Relaxed structures from a DFT study of interstitial Ta in Si (Fd-3m)

They can include metastable forms and reference structures, such as a clean host or a free molecule. Learned potentials proposed many of the starting structures, and made any amorphous part.

A periodic cell (Si256Ta, charge +2, net moment 3 μB), relaxed in DD-r2SCAN (8.5% exact exchange):
257
Lattice="-10.8755 10.8755 10.8755 10.8755 -10.8755 10.8755 10.8755 10.8755 -10.8755" pbc="T T T"
Si 9.497 6.783 -6.778
Si 6.782 9.497 -6.778
Si 8.146 8.146 -5.427
Si 6.788 6.788 -4.069
Si 12.217 6.777 -4.058
Si 9.497 9.497 -4.064
Si 6.777 12.217 -4.058
Si 10.876 2.716 -2.718
Si 8.157 5.435 -2.717
Si 13.599 5.428 -2.71
Si 5.435 8.158 -2.717
Si 10.875 8.155 -2.706
Si 8.155 10.875 -2.706
Si 5.428 13.599 -2.71
Si 9.516 1.358 -1.359
Si 14.947 1.364 -1.364
Si 6.799 4.076 -1.357
Si 12.23 4.075 -1.356
Si 4.075 6.799 -1.357
Si 9.512 6.793 -1.353
Si 1.357 9.517 -1.359
Si 6.793 9.512 -1.353
Si 4.074 12.23 -1.356
Si 1.363 14.947 -1.364
Si 2.783 2.784 -0.065
Si 10.875 0 0
Si 16.299 0 -0.002
Si 8.16 2.719 0
Si 13.591 2.718 0.001
Si 5.447 5.447 -0.005
Si 10.876 5.437 0.003
Si 2.719 8.16 0
Si 8.157 8.158 0.003
Si 0 10.876 0
Si 5.436 10.876 0.003
Si 2.717 13.591 0.001
Si 0 16.3 -0.002
Si 1.435 1.436 1.283
Si 17.658 1.378 1.34
Si 1.378 17.658 1.34
Si 9.518 -1.36 1.359
Si 14.946 -1.359 1.36
Si 6.804 1.358 1.36
Si 12.232 1.36 1.359
Si 4.098 4.098 1.377
Si 9.516 4.078 1.361
Si 14.947 4.082 1.355
Si 1.358 6.805 1.36
Si 6.8 6.801 1.364
Si 12.233 6.798 1.36
Si -1.36 9.519 1.359
Si 4.078 9.517 1.361
Si 9.516 9.516 1.362
Si 1.359 12.232 1.359
Si 6.797 12.233 1.36
Si -1.359 14.946 1.36
Si 4.082 14.947 1.355
Si 10.875 -2.719 2.719
Si 16.299 -2.721 2.719
Ta 0 0 2.719
Si 2.783 0 2.719
Si 8.162 0 2.719
Si 13.588 0 2.719
Si 18.967 0 2.719
Si 5.451 2.72 2.719
Si 10.875 2.719 2.719
Si 16.299 2.72 2.718
Si 0 2.784 2.719
Si 8.159 5.439 2.718
Si 13.591 5.439 2.719
Si 2.72 5.451 2.719
Si 0 8.163 2.719
Si 5.438 8.159 2.718
Si 10.875 8.157 2.719
Si -2.719 10.876 2.719
Si 2.719 10.876 2.719
Si 8.156 10.876 2.719
Si 0 13.588 2.719
Si 5.438 13.592 2.719
Si -2.721 16.3 2.719
Si 2.72 16.3 2.718
Si 0 18.967 2.719
Si 9.516 -4.078 4.077
Si 14.947 -4.082 4.082
Si 6.804 -1.358 4.077
Si 12.232 -1.36 4.078
Si 4.092 1.378 4.097
Si 9.518 1.36 4.078
Si 14.946 1.358 4.077
Si 1.378 4.093 4.097
Si 6.803 4.082 4.082
Si 12.234 4.078 4.077
Si -1.359 6.805 4.077
Si 4.082 6.804 4.082
Si 9.517 6.798 4.078
Si -4.078 9.517 4.077
Si 1.359 9.519 4.078
Si 6.797 9.518 4.078
Si -1.36 12.232 4.078
Si 4.078 12.234 4.077
Si -4.083 14.947 4.082
Si 1.358 14.946 4.077
Si 1.436 -1.436 4.155
Si -1.436 1.436 4.155
Si 10.876 -5.437 5.435
Si 8.16 -2.719 5.438
Si 13.591 -2.718 5.437
Si 5.451 0 5.439
Si 10.875 0 5.438
Si 16.299 0 5.439
Si 2.729 2.729 5.448
Si 8.159 2.718 5.437
Si 13.59 2.719 5.438
Si 5.44 5.44 5.437
Si 10.875 5.437 5.435
Si 0 5.451 5.439
Si -2.719 8.16 5.438
Si 2.717 8.16 5.437
Si 8.156 8.157 5.434
Si 0 10.876 5.438
Si 5.436 10.875 5.435
Si -2.718 13.591 5.437
Si 2.719 13.591 5.438
Si -0.001 16.3 5.439
Si 2.783 -2.784 5.502
Si 0 0 5.502
Si -2.784 2.784 5.502
Si 6.799 -4.076 6.795
Si 12.23 -4.075 6.794
Si 9.516 -1.358 6.797
Si 14.947 -1.364 6.801
Si 4.098 -1.341 6.817
Si 1.378 1.378 6.811
Si 6.803 1.364 6.801
Si 12.234 1.358 6.797
Si -1.342 4.098 6.817
Si 4.087 4.088 6.806
Si 9.52 4.075 6.794
Si 14.951 4.076 6.795
Si -4.076 6.799 6.795
Si 1.363 6.804 6.801
Si 6.799 6.8 6.795
Si 12.239 6.793 6.791
Si -1.358 9.517 6.797
Si 4.075 9.521 6.794
Si 9.517 9.517 6.79
Si -4.075 12.23 6.794
Si 1.357 12.234 6.797
Si 6.793 12.239 6.791
Si -1.364 14.947 6.801
Si 4.075 14.952 6.795
Si 13.599 -5.428 8.147
Si 8.152 5.428 8.147
Si 5.428 8.152 8.147
Si 10.876 8.155 8.143
Si 8.155 10.876 8.143
Si -5.429 13.599 8.147
Si 8.157 -5.435 8.154
Si 5.447 -2.723 8.166
Si 10.876 -2.716 8.156
Si 2.72 0 8.17
Si 8.159 0 8.158
Si 13.591 0 8.158
Si 0 2.72 8.17
Si 5.44 2.718 8.159
Si 10.875 2.716 8.156
Si -2.724 5.447 8.166
Si 2.718 5.44 8.159
Si 13.593 5.435 8.154
Si -5.436 8.158 8.154
Si -0.001 8.159 8.158
Si -2.717 10.876 8.156
Si 2.716 10.875 8.156
Si 5.435 13.593 8.154
Si 9.497 -9.497 9.502
Si 6.788 -6.788 9.507
Si 12.217 -6.777 9.496
Si 4.075 -4.076 9.518
Si 9.512 -4.072 9.512
Si 1.358 -1.358 9.524
Si 6.8 -1.355 9.519
Si -1.359 1.358 9.524
Si 4.082 1.364 9.522
Si 9.517 1.359 9.516
Si -4.076 4.076 9.518
Si 1.363 4.082 9.522
Si 6.799 4.076 9.519
Si -6.788 6.788 9.507
Si -1.355 6.801 9.519
Si 4.076 6.8 9.519
Si 9.534 6.777 9.496
Si -9.498 9.497 9.502
Si -4.072 9.512 9.512
Si 1.358 9.518 9.516
Si 6.777 9.534 9.496
Si -6.777 12.217 9.496
Si 8.091 8.092 10.811
Si 8.146 -8.146 10.865
Si 5.435 -5.435 10.876
Si 10.875 -5.424 10.874
Si 2.719 -2.719 10.879
Si 8.157 -2.716 10.877
Si 0 0 10.881
Si 5.438 0 10.878
Si -2.719 2.719 10.879
Si 2.717 2.718 10.879
Si 8.156 2.715 10.875
Si -5.436 5.435 10.876
Si -0.001 5.439 10.878
Si 5.428 5.428 10.871
Si -8.147 8.146 10.865
Si -2.716 8.158 10.877
Si 2.715 8.157 10.875
Si -5.425 10.875 10.874
Si 9.497 -6.783 12.216
Si 6.793 -4.072 12.231
Si 4.078 -1.358 12.235
Si 1.359 1.36 12.238
Si 6.797 1.359 12.236
Si -1.358 4.078 12.235
Si 4.075 4.075 12.239
Si -4.072 6.793 12.231
Si 1.358 6.798 12.236
Si 9.439 9.44 12.158
Si -6.783 9.497 12.216
Si 6.777 6.777 12.253
Si 8.155 -5.424 13.594
Si 5.436 -2.716 13.595
Si 2.719 0 13.594
Si 0 2.719 13.594
Si 5.436 2.716 13.594
Si -2.717 5.437 13.595
Si 2.716 5.437 13.594
Si -5.425 8.155 13.594
Si 6.777 -6.777 14.936
Si 4.075 -4.075 14.949
Si -4.075 4.075 14.949
Si -6.777 6.777 14.936
Si 1.359 -1.36 14.951
Si -1.36 1.36 14.951
Si 4.078 1.358 14.953
Si 1.357 4.078 14.953
Si 5.428 -5.428 16.318
Si 2.717 -2.718 16.31
Si 0 0 16.307
Si 5.438 0 16.311
Si -2.718 2.718 16.31
Si 2.719 2.719 16.309
Si -5.429 5.428 16.318
Si 5.435 5.435 16.312
Si 4.082 -1.364 17.666
Si 1.358 1.358 17.665
Si -1.364 4.082 17.666
Si 4.075 4.076 17.671
Si 2.72 -0.001 19.019
Si -0.001 2.72 19.019
Si 0 0 21.686

A periodic cell (Si256Ta, charge +1, net moment 2 μB), relaxed in DD-r2SCAN (8.5% exact exchange):
257
Lattice="-10.8755 10.8755 10.8755 10.8755 -10.8755 10.8755 10.8755 10.8755 -10.8755" pbc="T T T"
Si 9.505 6.796 -6.786
Si 6.795 9.505 -6.786
Si 5.435 5.436 -5.437
Si 8.149 8.15 -5.431
Si 13.642 8.093 -5.374
Si 10.869 10.87 -5.413
Si 8.093 13.642 -5.374
Si 9.512 4.074 -4.076
Si 6.791 6.791 -4.072
Si 12.215 6.773 -4.054
Si 9.505 9.505 -4.077
Si 6.773 12.215 -4.054
Si 5.441 2.721 -2.722
Si 10.875 2.718 -2.718
Si 2.72 5.441 -2.722
Si 8.156 5.436 -2.717
Si 13.596 5.426 -2.707
Si 5.435 8.156 -2.717
Si 10.871 8.158 -2.71
Si 2.717 10.876 -2.718
Si 8.157 10.871 -2.71
Si 5.426 13.597 -2.707
Si 9.516 1.359 -1.36
Si 14.952 1.362 -1.36
Si 6.798 4.076 -1.357
Si 12.232 4.072 -1.353
Si 4.076 6.798 -1.357
Si 9.512 6.795 -1.355
Si 1.358 9.517 -1.36
Si 6.794 9.512 -1.355
Si 4.071 12.232 -1.353
Si 1.362 14.952 -1.36
Si 10.875 0.001 0
Si 16.308 0.004 0.003
Si 8.158 2.719 0
Si 13.593 2.715 0.004
Si 2.756 2.756 -0.037
Si 5.441 5.441 -0.002
Si 10.875 5.437 0.001
Si 2.718 8.159 0
Si 8.155 8.155 0.003
Si 0 10.876 0
Si 5.437 10.876 0.001
Si 10.873 10.874 0.003
Si 2.715 13.593 0.003
Si 0.003 16.309 0.003
Si 1.41 1.411 1.308
Si 9.517 -1.359 1.359
Si 14.951 -1.358 1.361
Si 6.801 1.359 1.36
Si 12.233 1.357 1.361
Si 17.677 1.367 1.352
Si 4.09 4.09 1.375
Si 9.516 4.079 1.36
Si 14.952 4.079 1.357
Si 1.358 6.801 1.36
Si 6.797 6.798 1.363
Si 12.234 6.797 1.359
Si -1.359 9.518 1.359
Si 4.078 9.517 1.36
Si 9.514 9.515 1.361
Si 1.357 12.234 1.361
Si 6.797 12.235 1.359
Si -1.358 14.951 1.361
Si 4.079 14.952 1.357
Si 1.367 17.678 1.352
Si 10.875 -2.718 2.718
Si 16.304 -2.718 2.723
Ta 0 0.001 2.718
Si 2.807 -0.017 2.736
Si 8.16 0 2.719
Si 13.591 -0.002 2.721
Si 19.007 -0.006 2.725
Si 5.45 2.724 2.722
Si 10.875 2.719 2.718
Si 16.308 2.716 2.715
Si -0.017 2.808 2.736
Si 8.16 5.44 2.719
Si 13.593 5.438 2.718
Si 2.723 5.451 2.722
Si 0 8.16 2.719
Si 5.44 8.161 2.719
Si 10.876 8.158 2.719
Si -2.719 10.876 2.718
Si 2.718 10.876 2.718
Si 8.157 10.877 2.719
Si -0.002 13.592 2.721
Si 5.437 13.594 2.718
Si -2.718 16.305 2.723
Si 2.715 16.309 2.715
Si -0.006 19.008 2.725
Si 9.516 -4.076 4.076
Si 14.949 -4.081 4.082
Si 1.477 -1.415 4.134
Si 6.799 -1.358 4.077
Si 12.233 -1.361 4.08
Si 4.096 1.381 4.097
Si 9.517 1.36 4.078
Si 14.951 1.358 4.077
Si -1.416 1.477 4.134
Si 1.38 4.097 4.097
Si 6.805 4.084 4.082
Si 12.235 4.077 4.075
Si -1.358 6.8 4.077
Si 4.083 6.806 4.082
Si 9.518 6.799 4.078
Si -4.077 9.516 4.076
Si 1.359 9.518 4.078
Si 6.799 9.519 4.078
Si -1.361 12.234 4.08
Si 4.076 12.236 4.075
Si -4.081 14.95 4.082
Si 1.358 14.951 4.077
Si 10.874 -5.435 5.434
Si 8.157 -2.717 5.436
Si 13.591 -2.72 5.439
Si 5.448 0.004 5.441
Si 10.875 0.001 5.437
Si 16.304 -0.004 5.437
Si 2.728 2.728 5.445
Si 8.159 2.718 5.438
Si 13.593 2.718 5.437
Si 0.004 5.449 5.441
Si 5.44 5.441 5.438
Si 10.876 5.435 5.434
Si -2.718 8.158 5.436
Si 2.717 8.16 5.438
Si 8.158 8.158 5.436
Si -5.436 10.875 5.434
Si 0.001 10.876 5.437
Si 5.434 10.876 5.434
Si -2.721 13.591 5.439
Si 2.717 13.593 5.437
Si -0.005 16.305 5.437
Si 6.798 -4.075 6.794
Si 12.23 -4.078 6.797
Si 9.516 -1.357 6.795
Si 14.949 -1.363 6.8
Si 4.092 -1.344 6.812
Si 1.366 1.367 6.792
Si 6.804 1.362 6.803
Si 12.235 1.359 6.797
Si -1.345 4.093 6.812
Si 4.085 4.085 6.804
Si 9.52 4.075 6.795
Si 14.952 4.076 6.795
Si -4.076 6.798 6.794
Si 1.361 6.804 6.803
Si 6.799 6.8 6.796
Si 12.236 6.791 6.79
Si -1.357 9.516 6.795
Si 4.075 9.52 6.795
Si 9.517 9.518 6.794
Si -4.079 12.231 6.797
Si 1.358 12.235 6.797
Si 6.791 12.237 6.79
Si 4.075 14.953 6.795
Si 10.879 8.154 8.146
Si 8.153 10.88 8.146
Si 8.156 -5.435 8.154
Si 5.444 -2.721 8.163
Si 10.874 -2.715 8.154
Si 2.715 0.004 8.161
Si 8.16 0.001 8.16
Si 0.003 2.716 8.161
Si 5.44 2.719 8.159
Si 10.876 2.718 8.157
Si -2.721 5.444 8.163
Si 2.718 5.44 8.159
Si 8.154 5.431 8.15
Si 13.594 5.436 8.154
Si -5.435 8.157 8.154
Si 0 8.161 8.16
Si 5.431 8.155 8.15
Si -2.715 10.875 8.154
Si 2.718 10.877 8.157
Si 5.435 13.594 8.154
Si 9.497 -9.495 9.498
Si 6.79 -6.79 9.509
Si 12.219 -6.785 9.504
Si 4.075 -4.076 9.518
Si 9.512 -4.07 9.511
Si 1.358 -1.358 9.519
Si 6.799 -1.355 9.519
Si -1.358 1.358 9.519
Si 4.079 1.362 9.518
Si 9.518 1.36 9.518
Si -4.077 4.076 9.518
Si 1.362 4.079 9.518
Si 6.799 4.077 9.518
Si -6.791 6.791 9.509
Si -1.356 6.8 9.519
Si 4.076 6.799 9.518
Si 9.53 6.782 9.502
Si -9.495 9.498 9.498
Si -4.071 9.513 9.511
Si 1.36 9.519 9.518
Si 6.782 9.531 9.502
Si -6.786 12.22 9.504
Si 8.093 8.093 10.828
Si 10.858 10.859 10.787
Si 8.149 -8.147 10.866
Si 5.435 -5.435 10.876
Si 10.872 -5.425 10.87
Si 2.717 -2.718 10.877
Si 8.156 -2.716 10.877
Si 5.437 0.001 10.876
Si -2.718 2.718 10.877
Si 2.715 2.715 10.877
Si 8.157 2.718 10.876
Si -5.436 5.436 10.876
Si 0.001 5.438 10.876
Si 5.426 5.426 10.873
Si -8.148 8.149 10.866
Si -2.717 8.156 10.877
Si 2.717 8.158 10.876
Si -5.426 10.872 10.87
Si 9.46 9.46 12.117
Si 9.497 -6.779 12.214
Si 6.791 -4.071 12.233
Si 4.076 -1.356 12.234
Si 1.357 1.357 12.236
Si 6.797 1.36 12.236
Si -1.357 4.077 12.234
Si 4.071 4.072 12.238
Si -4.072 6.791 12.233
Si 1.359 6.798 12.236
Si -6.78 9.498 12.214
Si 6.773 6.773 12.255
Si 8.153 -5.427 13.59
Si 5.434 -2.715 13.594
Si 2.718 0.001 13.594
Si 0 2.719 13.594
Si 5.437 2.718 13.595
Si -2.715 5.435 13.594
Si 2.717 5.437 13.595
Si -5.427 8.154 13.59
Si 6.782 -6.783 14.939
Si 4.075 -4.076 14.95
Si -4.076 4.075 14.95
Si -6.783 6.782 14.939
Si 1.359 -1.359 14.952
Si -1.359 1.36 14.952
Si 4.078 1.359 14.953
Si 1.358 4.079 14.953
Si 5.431 -5.431 16.315
Si 2.717 -2.719 16.311
Si 0 0 16.31
Si -2.72 2.718 16.311
Si 2.718 2.719 16.311
Si -5.432 5.431 16.315
Si 4.083 -1.363 17.664
Si 1.358 1.359 17.669
Si -1.364 4.084 17.664
Si 4.076 4.076 17.672
Si 2.723 -0.003 19.019
Si -0.004 2.724 19.019

A periodic cell (Si256Ta, net moment 1 μB), relaxed in DD-r2SCAN (8.5% exact exchange):
257
Lattice="-10.8755 10.8755 10.8755 10.8755 -10.8755 10.8755 10.8755 10.8755 -10.8755" pbc="T T T"
Si 10.9 8.141 -8.132
Si 9.511 6.807 -6.791
Si 6.783 9.503 -6.784
Si 5.435 5.436 -5.436
Si 8.149 8.153 -5.434
Si 9.514 4.077 -4.076
Si 6.793 6.795 -4.076
Si 12.22 6.777 -4.058
Si 4.071 9.514 -4.073
Si 9.511 9.51 -4.087
Si 6.784 12.217 -4.064
Si 10.873 2.718 -2.718
Si 2.717 5.437 -2.718
Si 8.154 5.437 -2.718
Si 13.594 5.428 -2.709
Si 5.435 8.155 -2.717
Si 10.868 8.159 -2.717
Si 2.714 10.875 -2.716
Si 8.16 10.867 -2.716
Si 5.433 13.594 -2.714
Si 2.72 16.312 -2.721
Si 9.514 1.358 -1.359
Si 6.797 4.077 -1.358
Si 12.231 4.072 -1.353
Si 4.075 6.797 -1.357
Si 9.514 6.795 -1.358
Si 1.356 9.516 -1.358
Si 6.796 9.513 -1.357
Si 4.076 12.232 -1.357
Si 1.362 14.952 -1.359
Si 10.874 0.001 0.001
Si 16.305 0.007 -0.004
Si 2.764 2.748 -0.029
Si 8.154 2.717 0.002
Si 13.592 2.716 0.003
Si 5.441 5.442 0
Si 10.873 5.437 0.001
Si 2.716 8.156 0.002
Si 8.157 8.156 0.002
Si -0.002 10.876 0.001
Si 5.437 10.874 0
Si 2.719 13.593 0.001
Si 0.008 16.311 0.004
Si 1.372 1.436 1.284
Si 17.659 1.378 1.341
Si 9.515 -1.358 1.359
Si 14.954 -1.357 1.361
Si 6.795 1.358 1.361
Si 12.234 1.357 1.362
Si 4.092 4.091 1.377
Si 9.514 4.078 1.361
Si 14.946 4.084 1.358
Si 1.357 6.797 1.361
Si 6.799 6.799 1.362
Si 12.231 6.8 1.358
Si -1.357 9.517 1.362
Si 4.077 9.516 1.36
Si 9.515 9.517 1.359
Si 1.358 12.235 1.359
Si 6.797 12.234 1.358
Si -1.358 14.956 1.361
Si 4.08 14.952 1.358
Si 1.365 17.682 1.355
Si 10.875 -2.717 2.718
Si 16.303 -2.722 2.726
Ta -0.001 0.001 2.718
Si 2.735 -0.025 2.744
Si 8.156 0 2.719
Si 13.593 -0.002 2.721
Si 18.948 0.002 2.716
Si 5.439 2.715 2.727
Si 10.874 2.718 2.718
Si 16.305 2.723 2.712
Si -0.003 2.803 2.716
Si 2.721 5.447 2.726
Si 8.156 5.437 2.721
Si 13.589 5.441 2.717
Si 0.001 8.158 2.721
Si 5.44 8.16 2.72
Si 10.874 8.158 2.719
Si -2.718 10.876 2.718
Si 2.717 10.876 2.718
Si 8.157 10.877 2.718
Si -0.001 13.594 2.719
Si 5.438 13.593 2.717
Si -2.716 16.311 2.727
Si 2.716 16.311 2.712
Si 9.514 -4.075 4.075
Si 6.794 -1.357 4.076
Si 12.234 -1.361 4.08
Si -1.436 1.436 4.092
Si 4.069 1.364 4.084
Si 9.515 1.36 4.077
Si 14.954 1.358 4.076
Si 1.372 4.092 4.092
Si 6.799 4.078 4.082
Si 12.234 4.077 4.075
Si -1.359 6.797 4.076
Si 4.083 6.804 4.081
Si 9.516 6.798 4.079
Si -4.077 9.516 4.075
Si 1.361 9.517 4.08
Si 6.798 9.519 4.078
Si -1.36 12.235 4.077
Si 4.075 12.236 4.075
Si -4.079 14.952 4.082
Si 1.357 14.957 4.076
Si 1.45 -1.45 4.17
Si 10.873 -5.434 5.433
Si 8.154 -2.716 5.435
Si 13.591 -2.722 5.441
Si 5.439 0.007 5.435
Si 10.875 0.001 5.436
Si 16.303 -0.007 5.441
Si 2.722 2.726 5.441
Si 8.158 2.718 5.439
Si 13.594 2.717 5.436
Si -5.438 5.437 5.437
Si 0.006 5.447 5.441
Si 5.439 5.44 5.439
Si 10.876 5.435 5.434
Si -2.718 8.156 5.435
Si 2.721 8.16 5.441
Si 8.158 8.159 5.438
Si -5.435 10.875 5.434
Si -0.002 10.876 5.436
Si 5.434 10.878 5.433
Si -2.718 13.593 5.439
Si 2.715 13.596 5.435
Si -0.007 16.311 5.435
Si 2.781 -2.782 5.501
Si 0.024 -0.025 5.454
Si -2.749 2.748 5.484
Si 9.514 -6.792 6.79
Si 14.951 -6.799 6.797
Si 6.797 -4.076 6.795
Si 12.23 -4.079 6.798
Si 9.514 -1.356 6.794
Si 4.097 -1.345 6.817
Si 1.365 1.364 6.788
Si 6.798 1.361 6.799
Si 12.235 1.359 6.797
Si -1.343 4.091 6.811
Si 4.08 4.082 6.8
Si 9.518 4.076 6.795
Si 14.953 4.076 6.795
Si -4.077 6.797 6.795
Si 1.361 6.804 6.803
Si 6.799 6.8 6.797
Si 12.237 6.792 6.79
Si -6.792 9.514 6.79
Si -1.36 9.516 6.797
Si 4.079 9.52 6.798
Si 9.517 9.518 6.798
Si -4.076 12.232 6.795
Si 1.355 12.236 6.794
Si 6.791 12.236 6.79
Si 4.075 14.953 6.795
Si 10.882 8.154 8.147
Si 8.152 10.882 8.149
Si 8.156 -5.434 8.153
Si 5.447 -2.719 8.167
Si 10.873 -2.714 8.153
Si 2.716 0.007 8.159
Si 8.157 0.002 8.158
Si 0.008 2.715 8.159
Si 5.438 2.721 8.158
Si 10.877 2.719 8.157
Si -2.719 5.442 8.161
Si 2.72 5.44 8.159
Si 8.156 5.433 8.152
Si -5.437 8.155 8.154
Si 0 8.16 8.16
Si 5.437 8.158 8.157
Si -2.72 10.874 8.157
Si 2.714 10.878 8.153
Si -5.434 13.594 8.152
Si 5.434 13.595 8.153
Si 9.497 -9.498 9.503
Si 6.789 -6.79 9.509
Si 12.222 -6.794 9.512
Si 4.075 -4.076 9.517
Si 9.514 -4.071 9.511
Si 1.357 -1.357 9.513
Si 6.803 -1.356 9.523
Si -1.358 1.358 9.514
Si 4.08 1.361 9.518
Si 9.517 1.361 9.517
Si -4.077 4.077 9.516
Si 1.362 4.078 9.518
Si 6.798 4.078 9.518
Si -6.795 6.795 9.513
Si -1.357 6.799 9.519
Si 4.078 6.8 9.518
Si 9.533 6.783 9.503
Si -9.503 9.503 9.503
Si -4.077 9.513 9.516
Si 1.359 9.519 9.518
Si 6.793 9.528 9.512
Si -6.784 12.217 9.503
Si 4.071 12.236 9.51
Si 8.127 8.11 10.846
Si 8.145 -8.146 10.865
Si 5.434 -5.434 10.875
Si 10.868 -5.43 10.872
Si 2.715 -2.716 10.874
Si 8.159 -2.717 10.879
Si -0.001 0 10.876
Si 5.438 0.002 10.877
Si -2.718 2.717 10.874
Si 2.719 2.718 10.877
Si 8.158 2.721 10.877
Si -5.437 5.437 10.874
Si 0.001 5.437 10.876
Si 5.433 5.433 10.876
Si -8.154 8.153 10.868
Si -2.718 8.156 10.877
Si 2.719 8.159 10.877
Si -5.436 10.867 10.879
Si 9.497 -6.784 12.217
Si 6.791 -4.071 12.234
Si 4.075 -1.356 12.234
Si 1.358 1.36 12.235
Si 6.797 1.361 12.236
Si -1.359 4.078 12.234
Si 4.076 4.076 12.238
Si -4.077 6.795 12.234
Si 1.359 6.798 12.235
Si -6.807 9.51 12.231
Si 9.439 9.503 12.159
Si 6.784 6.783 12.253
Si 8.152 -5.43 13.588
Si 5.434 -2.714 13.592
Si 2.717 0.001 13.594
Si -0.002 2.718 13.594
Si 5.437 2.719 13.597
Si -2.718 5.437 13.592
Si 2.714 5.435 13.595
Si -5.436 8.159 13.588
Si 6.793 -6.793 14.942
Si 4.079 -4.079 14.95
Si -6.778 6.777 14.94
Si 1.361 -1.361 14.953
Si -1.357 1.357 14.953
Si 4.077 1.359 14.954
Si -4.072 4.072 14.951
Si 1.356 4.077 14.954
Si 4.071 6.792 14.956
Si 2.721 -2.722 16.31
Si 0.001 -0.002 16.312
Si -2.716 2.716 16.312
Si 2.716 2.717 16.314
Si -5.428 5.428 16.313
Si 1.357 1.358 17.673
Si 2.721 -0.007 19.023
Si -0.007 2.723 19.025
Si -0.003 0.002 21.668
